Relaxed structures: Im-3m Ta(110) on P63/mmc Mg(10-10)

17 cells of Ta(110) on 8 of Mg(10-10), with [3-35] along [1-21-6]; the film is strained by +1.6% and −0.7% in the plane and −0.5% along its normal. The learned potential PET-MAD placed the film on the substrate, for up to three pairs of terminations. DFT then relaxed up to 6 Å on each side of the interface, with the rest of the substrate held and the rest of the film rigid, and the same atoms of each slab alone.

The interface (Mg80Ta85), relaxed in r2SCAN+rVV10:
165
Lattice="3.1418 10.473 0 -12.567 0 0 0 0 36" pbc="T T F"
Mg -9.429 3.925 6.548
Mg -6.287 3.925 6.548
Mg -3.146 3.925 6.548
Mg -0.004 3.925 6.548
Mg -9.429 9.161 6.548
Mg -6.288 9.161 6.548
Mg -3.146 9.161 6.548
Mg -0.004 9.161 6.548
Mg -11 1.307 7.312
Mg -7.858 1.307 7.312
Mg -4.717 1.307 7.312
Mg -1.575 1.307 7.312
Mg -7.858 6.543 7.312
Mg -4.717 6.543 7.312
Mg -1.575 6.543 7.312
Mg 1.567 6.543 7.312
Mg -10.999 3.926 9.238
Mg -7.857 3.926 9.238
Mg -4.716 3.926 9.238
Mg -1.574 3.926 9.238
Mg -7.857 9.163 9.238
Mg -4.716 9.163 9.238
Mg -1.574 9.163 9.238
Mg 1.568 9.163 9.238
Mg -9.427 1.31 10.09
Mg -6.285 1.31 10.09
Mg -3.144 1.31 10.09
Mg -0.002 1.31 10.09
Mg -9.427 6.546 10.09
Mg -6.285 6.546 10.09
Mg -3.144 6.546 10.09
Mg -0.002 6.546 10.09
Mg -9.425 3.927 11.944
Mg -6.284 3.927 11.944
Mg -3.142 3.927 11.944
Mg 0 3.927 11.944
Mg -9.425 9.164 11.944
Mg -6.284 9.164 11.944
Mg -3.142 9.164 11.944
Mg 0 9.164 11.944
Mg -10.996 1.309 12.851
Mg -7.854 1.309 12.851
Mg -4.713 1.309 12.851
Mg -1.571 1.309 12.851
Mg -7.854 6.546 12.851
Mg -4.713 6.546 12.851
Mg -1.571 6.546 12.851
Mg 1.571 6.546 12.851
Mg -11.008 3.915 14.792
Mg -4.69 3.912 14.824
Mg -1.575 3.869 14.825
Mg -7.864 3.953 14.812
Mg -1.563 9.127 14.818
Mg 1.558 9.124 14.798
Mg -7.865 9.166 14.775
Mg -4.697 9.176 14.89
Mg -3.142 1.244 15.449
Mg -9.456 1.325 15.442
Mg -3.11 6.518 15.428
Mg -0.013 1.268 15.462
Mg -6.273 1.354 15.472
Mg -0.006 6.483 15.456
Mg -9.439 6.552 15.454
Mg -6.278 6.562 15.488
Mg -6.263 4.092 17.595
Mg -6.448 9.04 17.638
Mg -9.5 3.747 17.718
Mg 0.011 4.064 17.737
Mg -9.477 9.096 17.736
Mg -2.938 9.618 17.681
Mg -3.05 4.41 17.76
Mg 0.085 9.507 17.764
Mg -7.965 1.221 17.938
Mg -4.546 6.994 17.928
Mg -11.07 1.171 18.007
Mg -1.544 1.581 17.994
Mg -4.565 1.822 17.969
Mg -7.984 6.341 17.987
Mg 1.544 6.576 18.004
Mg -1.483 6.989 17.982
Ta -4.709 9.299 20.248
Ta -4.896 3.793 20.315
Ta -7.663 4.32 20.306
Ta -6.207 6.824 20.341
Ta -0.78 0.022 20.362
Ta -3.531 0.641 20.394
Ta -6.345 1.29 20.352
Ta -9.219 1.925 20.411
Ta 0.579 2.567 20.377
Ta -2.153 3.177 20.373
Ta -10.406 4.948 20.369
Ta -0.575 5.566 20.369
Ta -3.345 6.194 20.41
Ta -9.029 7.484 20.401
Ta 0.79 8.108 20.371
Ta -1.949 8.713 20.362
Ta -7.467 9.876 20.358
Ta -8.487 0.354 22.605
Ta -11.261 0.982 22.62
Ta -1.479 1.596 22.625
Ta -4.259 2.215 22.613
Ta -7.021 2.828 22.611
Ta -9.79 3.45 22.645
Ta 0.002 4.063 22.648
Ta -2.773 4.672 22.647
Ta -5.543 5.293 22.611
Ta -8.302 5.905 22.612
Ta 1.487 6.528 22.625
Ta -1.3 7.141 22.621
Ta -4.075 7.766 22.604
Ta -6.832 8.368 22.617
Ta -9.604 8.995 22.646
Ta 0.184 9.602 22.647
Ta -2.588 10.223 22.62
Ta -0.829 0.057 24.932
Ta -3.601 0.673 24.932
Ta -6.373 1.289 24.932
Ta -9.146 1.905 24.932
Ta 0.649 2.521 24.932
Ta -2.123 3.137 24.932
Ta -4.895 3.753 24.932
Ta -7.667 4.369 24.932
Ta -10.439 4.985 24.932
Ta -0.644 5.601 24.932
Ta -3.417 6.218 24.932
Ta -6.189 6.834 24.932
Ta -8.961 7.45 24.932
Ta 0.834 8.066 24.932
Ta -1.938 8.682 24.932
Ta -4.71 9.298 24.932
Ta -7.482 9.914 24.932
Ta -8.495 0.365 27.285
Ta -11.267 0.982 27.285
Ta -1.472 1.598 27.285
Ta -4.244 2.214 27.285
Ta -7.016 2.83 27.285
Ta -9.788 3.446 27.285
Ta 0.007 4.062 27.285
Ta -2.766 4.678 27.285
Ta -5.538 5.294 27.285
Ta -8.31 5.91 27.285
Ta 1.485 6.526 27.285
Ta -1.287 7.142 27.285
Ta -4.059 7.758 27.285
Ta -6.832 8.374 27.285
Ta -9.604 8.99 27.285
Ta 0.191 9.606 27.285
Ta -2.581 10.222 27.285
Ta -0.819 0.058 29.475
Ta -3.591 0.674 29.475
Ta -6.363 1.29 29.475
Ta -9.135 1.906 29.475
Ta 0.66 2.522 29.475
Ta -2.113 3.138 29.475
Ta -4.885 3.755 29.475
Ta -7.657 4.37 29.475
Ta -10.429 4.987 29.475
Ta -0.634 5.603 29.475
Ta -3.406 6.219 29.475
Ta -6.178 6.835 29.475
Ta -8.95 7.451 29.475
Ta 0.844 8.067 29.475
Ta -1.928 8.683 29.475
Ta -4.7 9.299 29.475
Ta -7.472 9.915 29.475

The strained slab of Im-3m Ta(110) alone (Ta85), relaxed in r2SCAN+rVV10:
85
Lattice="3.1418 10.473 0 -12.567 0 0 0 0 22.4" pbc="T T F"
Ta -0.835 0.048 6.689
Ta -3.607 0.665 6.689
Ta -6.379 1.281 6.689
Ta -9.151 1.897 6.689
Ta 0.644 2.513 6.689
Ta -2.128 3.129 6.689
Ta -4.9 3.745 6.689
Ta -7.673 4.362 6.689
Ta -10.444 4.977 6.689
Ta -0.65 5.593 6.689
Ta -3.422 6.21 6.689
Ta -6.194 6.825 6.689
Ta -8.966 7.441 6.689
Ta 0.829 8.057 6.689
Ta -1.943 8.673 6.689
Ta -4.716 9.289 6.689
Ta -7.488 9.906 6.689
Ta -8.505 0.356 8.893
Ta -11.277 0.973 8.893
Ta -1.482 1.589 8.893
Ta -4.254 2.205 8.893
Ta -7.026 2.821 8.893
Ta -9.798 3.437 8.893
Ta -0.003 4.053 8.893
Ta -2.775 4.669 8.893
Ta -5.548 5.285 8.893
Ta -8.32 5.901 8.893
Ta 1.475 6.517 8.893
Ta -1.297 7.133 8.893
Ta -4.069 7.749 8.893
Ta -6.841 8.365 8.893
Ta -9.613 8.981 8.893
Ta 0.181 9.598 8.893
Ta -2.591 10.213 8.893
Ta -0.837 0.048 11.202
Ta -3.609 0.664 11.202
Ta -6.381 1.28 11.202
Ta -9.153 1.896 11.202
Ta 0.641 2.512 11.202
Ta -2.131 3.128 11.202
Ta -4.903 3.744 11.202
Ta -7.675 4.36 11.202
Ta -10.447 4.976 11.202
Ta -0.652 5.592 11.202
Ta -3.424 6.208 11.202
Ta -6.196 6.824 11.202
Ta -8.969 7.44 11.202
Ta 0.826 8.056 11.202
Ta -1.946 8.672 11.202
Ta -4.718 9.288 11.202
Ta -7.49 9.905 11.202
Ta -8.502 0.356 13.555
Ta -11.275 0.972 13.555
Ta -1.48 1.588 13.555
Ta -4.252 2.204 13.555
Ta -7.024 2.82 13.555
Ta -9.796 3.436 13.555
Ta -0.001 4.052 13.555
Ta -2.774 4.668 13.555
Ta -5.546 5.285 13.555
Ta -8.318 5.901 13.555
Ta 1.477 6.517 13.555
Ta -1.295 7.133 13.555
Ta -4.067 7.749 13.555
Ta -6.839 8.365 13.555
Ta -9.611 8.981 13.555
Ta 0.183 9.597 13.555
Ta -2.589 10.213 13.555
Ta -0.827 0.049 15.745
Ta -3.599 0.665 15.745
Ta -6.371 1.281 15.745
Ta -9.143 1.897 15.745
Ta 0.652 2.513 15.745
Ta -2.12 3.129 15.745
Ta -4.893 3.745 15.745
Ta -7.665 4.361 15.745
Ta -10.437 4.977 15.745
Ta -0.642 5.593 15.745
Ta -3.414 6.209 15.745
Ta -6.186 6.825 15.745
Ta -8.958 7.441 15.745
Ta 0.837 8.057 15.745
Ta -1.936 8.674 15.745
Ta -4.708 9.29 15.745
Ta -7.48 9.906 15.745
